Relaxed surfaces of ErOs (Pm-3m)

Miller indices refer to the conventional cell with roughly a = 3.3 Å. A slab's termination, or an adsorbate's site, needn't be the most stable one. Unless it was free, the lattice is the bulk crystal's, which may come from another functional.

A (110) slab (14 Er and 14 Os atoms), relaxed in PBEsol:
28
Lattice="5.767 0 0 1.9223 5.4371 0 0 0 29.4061" pbc="T T F"
Er 6.541 4.629 6.796
Er 1.861 1.32 7.107
Os 4.758 1.859 7.833
Os 3.336 3.871 7.833
Os 6.514 3.031 9.062
Os 5.025 5.136 9.062
Er 0.182 0.132 9.958
Er 3.428 2.428 10.183
Er 5.614 3.973 12.118
Os 4.662 1.212 12.361
Os 2.693 3.996 12.361
Er 1.748 1.239 12.527
Er 3.714 2.629 14.694
Os 6.5 2.649 14.694
Os 4.661 5.249 14.694
Er 7.476 5.29 14.694
Er 1.748 1.239 16.861
Os 4.662 1.212 17.027
Os 2.693 3.996 17.027
Er 5.614 3.973 17.27
Er 3.428 2.428 19.205
Er 0.182 0.132 19.431
Os 6.514 3.031 20.326
Os 5.025 5.136 20.326
Os 4.758 1.859 21.555
Os 3.336 3.871 21.555
Er 1.861 1.32 22.281
Er 6.541 4.629 22.592

A (111) slab (16 Er and 16 Os atoms), relaxed in PBEsol with the first 12 atoms held:
32
Lattice="4.7087 0 0 0 8.1557 0 0 0 29.6974" pbc="T T F"
Os 2.354 1.359 12.446
Os 0 5.437 12.446
Er 0 0 13.407
Er 2.354 4.078 13.407
Os 0 2.719 14.368
Os 2.354 6.796 14.368
Er 2.354 1.359 15.329
Er 0 5.437 15.329
Os 0 0 16.29
Os 2.354 4.078 16.29
Er 0 2.719 17.252
Er 2.354 6.796 17.252
Er 0.001 0.011 7.711
Er 2.354 4.088 7.711
Os 4.707 2.729 8.686
Os 2.356 6.807 8.686
Er 2.354 1.366 9.593
Er 0 5.444 9.593
Os 0 0.005 10.501
Os 2.354 4.083 10.501
Er 4.708 2.722 11.501
Er 2.355 6.8 11.501
Os 2.455 1.363 18.203
Os 4.608 5.441 18.203
Er 2.047 4.062 19.27
Er 0.308 8.14 19.27
Os 2.927 1.445 20.594
Os 4.136 5.523 20.594
Os 3.393 3.523 21.695
Os 3.67 7.6 21.695
Er 0.806 1.668 22.346
Er 1.549 5.746 22.346

A (211) slab (22 Er and 22 Os atoms), relaxed in PBEsol with the first 16 atoms held:
44
Lattice="5.767 0 0 0 9.4174 0 0 0 30.2322" pbc="T T F"
Er 1.922 0 13.077
Os 4.806 0 13.077
Er 1.922 4.709 13.077
Os 4.806 4.709 13.077
Er 0 2.354 14.436
Os 2.883 2.354 14.436
Er 0 7.063 14.436
Os 2.883 7.063 14.436
Os 0.961 0 15.796
Er 3.845 0 15.796
Os 0.961 4.709 15.796
Er 3.845 4.709 15.796
Er 1.922 2.354 17.155
Os 4.806 2.354 17.155
Er 1.922 7.063 17.155
Os 4.806 7.063 17.155
Er 4.596 9.099 6.943
Os 1.339 0.403 8.014
Er 2.312 2.817 8.332
Er 1.886 7.018 8.501
Os 5.168 1.843 9.053
Os 3.389 0.145 9.242
Os 4.758 7.498 9.247
Er 4.818 4.758 9.578
Os 1.904 4.764 10.331
Er 0.445 9.361 10.586
Os 0.678 2.804 10.983
Os 0.64 6.648 11.173
Er 3.688 2.302 11.671
Er 3.611 7.138 11.715
Er 0.234 9.343 18.517
Er 0.157 4.761 18.561
Os 3.205 0.415 19.059
Os 3.166 4.259 19.249
Er 3.4 7.119 19.646
Os 1.941 2.299 19.902
Er 4.793 2.305 20.654
Os 0.456 6.918 20.99
Os 4.853 8.982 20.985
Os 4.444 5.22 21.179
Er 1.958 0.046 21.731
Er 1.533 4.246 21.9
Os 2.506 6.66 22.218
Er 5.016 7.381 23.289
